Relaxed point defects in La2Ni3PdSb4 (P-4m2)

Each is one defect in a periodic cell, named by the atoms that it adds and removes. Nearby atoms may have rearranged, and its site needn't be the most stable one. Unless it was free, the lattice is the bulk crystal's, which may come from another functional.

One La vacancy (La9Ni15Pd5Sb20), relaxed in r2SCAN:
49
Lattice="9.1212 4.5606 0 4.5606 -9.1212 0 -9.1212 4.5606 -10.0407" pbc="T T T"
Ni 0.053 0.014 -10.008
Pd -2.331 2.199 -10.029
Pd -6.874 2.274 -10.015
Ni -4.644 4.591 -10.036
Pd -2.293 6.919 -10.024
Sb -2.344 -4.544 -8.668
Sb -2.285 -0.063 -8.666
Sb 2.348 0.058 -8.656
Sb 2.4 4.523 -8.678
Sb -2.261 4.558 -8.738
La 0.004 -2.287 -7.587
La -4.546 2.284 -7.582
La 0.014 2.288 -7.586
La 0.004 6.833 -7.582
Ni 2.285 -4.561 -6.189
Ni -2.242 0.043 -6.167
Ni 2.244 -0.041 -6.162
Ni 6.876 -0.04 -6.169
Ni 2.247 4.599 -6.176
Sb -2.312 -2.279 -5.103
Sb 4.558 0.029 -5.095
Sb 2.309 2.283 -5.1
Sb 4.562 4.532 -5.094
Sb 0.008 -4.572 -5.004
Sb 4.555 -4.558 -5.001
Sb 2.271 -2.291 -4.996
Sb 6.838 -2.282 -4.991
Sb -0.001 0 -4.99
Sb -2.27 2.291 -4.999
Ni -0.036 -2.294 -3.861
Ni 4.551 -2.25 -3.858
Ni 9.126 -2.311 -3.86
Ni 4.561 2.28 -3.857
Ni 0.032 2.286 -3.843
La 6.827 -4.586 -2.466
La 2.279 0.026 -2.468
La 6.813 0.017 -2.473
La 6.829 4.552 -2.469
La 2.278 -4.576 -2.424
Sb 9.062 -2.286 -1.351
Sb 4.539 -6.845 -1.304
Sb 4.532 -2.236 -1.345
Sb 9.106 2.249 -1.348
Sb 4.568 2.296 -1.346
Pd 6.865 -6.871 -0.017
Ni 4.647 -4.479 -0.039
Pd 11.302 -2.278 -0.019
Ni 9.28 -0.014 -0.014
Ni 9.122 4.476 -0.026

One Pd vacancy (La10Ni15Pd4Sb20), relaxed in r2SCAN:
49
Lattice="9.1212 4.5606 0 4.5606 -9.1212 0 -9.1212 4.5606 -10.0407" pbc="T T T"
Pd -6.887 2.319 -10.019
Pd -2.36 2.252 -10.018
Ni -9.068 4.551 -10.034
Sb -2.249 -4.457 -8.754
Sb -2.245 -0.098 -8.755
Sb 2.314 0.006 -8.696
Sb -2.231 4.565 -8.712
Sb 2.319 4.567 -8.705
La 0.003 -2.278 -7.609
La -4.548 2.287 -7.607
La -0.002 2.273 -7.607
La 4.593 2.283 -7.631
La 0.023 6.856 -7.601
Ni 2.286 -4.564 -6.182
Ni -2.278 0 -6.2
Ni 2.275 -0.003 -6.18
Ni 6.838 0.004 -6.202
Ni 2.281 4.565 -6.185
Sb -0.006 -4.561 -5.028
Sb 2.274 -2.279 -5.017
Sb 6.841 -2.279 -5.021
Sb -0.007 0.002 -5.012
Sb 4.559 0.009 -5.024
Sb -2.277 2.276 -5.017
Sb 2.281 2.282 -5.029
Sb 6.835 2.283 -5.011
Sb 0.002 4.554 -5.013
Sb 4.563 4.555 -5.021
Ni -0.007 -2.284 -3.853
Ni 4.557 -2.276 -3.866
Ni 9.119 -2.28 -3.861
Ni -0.001 2.278 -3.827
Ni 4.552 2.281 -3.839
La 2.272 -4.581 -2.433
La 6.818 -4.579 -2.42
La 2.254 0.015 -2.421
La 6.808 0.008 -2.436
La 6.824 4.563 -2.422
Sb 4.516 -2.276 -1.35
Sb 4.631 -6.845 -1.264
Sb 9.072 -2.283 -1.335
Sb 4.433 2.275 -1.293
Sb 9.083 2.26 -1.331
Ni 4.633 -4.552 -0.002
Ni 9.167 -4.59 -0.001
Pd 11.363 -2.28 -0.017
Ni 4.594 0.007 -0.006
Ni 9.205 -0.016 -0.004
Pd 6.755 2.302 -0.016

One Sb vacancy (La10Ni15Pd5Sb19), relaxed in r2SCAN:
49
Lattice="9.1212 4.5606 0 4.5606 -9.1212 0 -9.1212 4.5606 -10.0407" pbc="T T T"
Ni -4.512 -0.03 -10.011
Pd -6.936 2.26 -10.036
Pd -2.336 2.296 -10.013
Ni -4.461 4.552 -10.031
Sb -2.242 -4.557 -8.732
Sb -2.248 0.008 -8.669
Sb 2.338 0.015 -8.73
Sb -2.212 4.576 -8.674
Sb 2.318 4.567 -8.653
La 0.021 -2.269 -7.583
La -4.553 2.292 -7.572
La 0.028 2.279 -7.571
La 4.58 2.303 -7.587
La 0.01 6.845 -7.58
Ni 2.133 0.017 -6.267
Ni 6.987 -0.015 -6.269
Ni 2.324 -4.479 -6.148
Ni -2.324 -0.075 -6.144
Ni 2.277 4.562 -6.118
Sb 0.047 -4.537 -5.032
Sb 6.694 -2.161 -5.024
Sb 2.401 -2.13 -5.017
Sb -0.053 -0.026 -5.023
Sb 6.724 2.132 -5.023
Sb 2.427 2.16 -5.02
Sb -2.281 2.281 -5.016
Sb 0.023 4.505 -5.012
Sb 4.531 4.616 -5.012
Ni -0.002 -2.284 -3.921
Ni 9.036 -2.235 -3.886
Ni 0.079 2.235 -3.887
Ni 4.546 -2.433 -3.776
Ni 4.577 2.424 -3.788
La 2.26 -4.558 -2.472
La 6.823 -4.562 -2.462
La 6.826 -0.014 -2.457
La 6.811 4.547 -2.465
La 2.237 -0.002 -2.444
Sb 4.522 -6.849 -1.362
Sb 9.072 -2.282 -1.354
Sb 9.074 2.26 -1.385
Sb 4.514 -2.288 -1.311
Sb 4.52 2.258 -1.332
Pd 6.776 -6.811 0.001
Ni 9.162 -4.575 -0.004
Pd 11.342 -2.235 -0.013
Ni 0.071 -0.02 -0.047
Ni 9.194 -0.006 0
Pd 6.793 2.281 -0.004
